Relaxed crystal structures

LiPd2Pt (Cmmm), relaxed in r2SCAN:
{"group": "Cmmm", "cell": {"a": 5.444, "b": 7.701, "c": 2.731}, "sites": [["Li", "2a", 0, 0, 0], ["Pd", "4f", 0.25, 0.25, 0.5], ["Pt", "2b", 0.5, 0, 0]]}

Li2Pd5P3 (C2/c), relaxed in r2SCAN:
{"group": "C2/c", "cell": {"a": 10.11, "b": 12.022, "c": 5.33, "beta": 109.35}, "sites": [["Li", "8f", 0.1067, 0.2087, 0.0371], ["Pd", "4e", 0, 0.0043, 0.25], ["Pd", "8f", 0.1489, 0.3122, 0.5546], ["Pd", "8f", 0.2115, 0.4607, 0.0069], ["P", "4e", 0, 0.611, 0.25], ["P", "8f", 0.1554, 0.1212, 0.5823]]}

Li2Pd5P3 (Cmc21), relaxed in r2SCAN:
{"group": "Cmc2_1", "cell": {"a": 8.14, "b": 15.544, "c": 4.684}, "sites": [["Pd", "4a", 0, 0.6491, 0.0234], ["Pd", "4a", 0, 0.8657, 0.348], ["Pd", "8b", 0.1804, 0.0814, 0.3399], ["Pd", "4a", 0, 0.4522, 0.035], ["Li", "8b", 0.824, 0.2833, 0.04], ["P", "4a", 0, 0.2034, 0.389], ["P", "8b", 0.2297, 0.4317, 0.3464]]}

Sc4PdPt2 (R-3m), relaxed in r2SCAN:
{"group": "R-3m", "cell": {"a": 4.606, "c": 22.335}, "sites": [["Sc", "6c", 0, 0, 0.1275], ["Sc", "6c", 0, 0, 0.3781], ["Pd", "3a", 0, 0, 0], ["Pt", "6c", 0, 0, 0.2511]]}

Sc4PdPt2 (I4/mmm), relaxed in r2SCAN:
{"group": "I4/mmm", "cell": {"a": 3.318, "c": 23.804}, "sites": [["Pd", "2a", 0, 0, 0], ["Pt", "4e", 0, 0, 0.1355], ["Sc", "4e", 0, 0, 0.4312], ["Sc", "4e", 0, 0, 0.2976]]}

Sc4PdPt2 (I4/mmm), relaxed in PBEsol:
{"group": "I4/mmm", "cell": {"a": 3.289, "c": 23.65}, "sites": [["Pd", "2a", 0, 0, 0], ["Pt", "4e", 0, 0, 0.1355], ["Sc", "4e", 0, 0, 0.4312], ["Sc", "4e", 0, 0, 0.2975]]}

Li2ThPt2 (R-3m), relaxed in r2SCAN:
{"group": "R-3m", "cell": {"a": 4.122, "c": 18.774}, "sites": [["Li", "6c", 0, 0, 0.1878], ["Th", "3a", 0, 0, 0], ["Pt", "6c", 0, 0, 0.4268]]}

Li2ThPt2 (I4/mmm), relaxed in r2SCAN:
{"group": "I4/mmm", "cell": {"a": 3.784, "c": 13.285}, "sites": [["Th", "2a", 0, 0, 0], ["Li", "4d", 0, 0.5, 0.25], ["Pt", "4e", 0, 0, 0.3948]]}

Pd3Pt4Al (I4/mmm), relaxed in r2SCAN:
{"group": "I4/mmm", "cell": {"a": 3.905, "c": 15.573}, "sites": [["Pd", "2a", 0, 0, 0], ["Pd", "4e", 0, 0, 0.2475], ["Pt", "8g", 0, 0.5, 0.1205], ["Al", "2b", 0, 0, 0.5]]}

Li2AcPd3 (P6/mmm), relaxed in r2SCAN:
{"group": "P6/mmm", "cell": {"a": 5.587, "c": 3.95}, "sites": [["Li", "2c", "1/3", "2/3", 0], ["Ac", "1a", 0, 0, 0], ["Pd", "3g", 0.5, 0, 0.5]]}
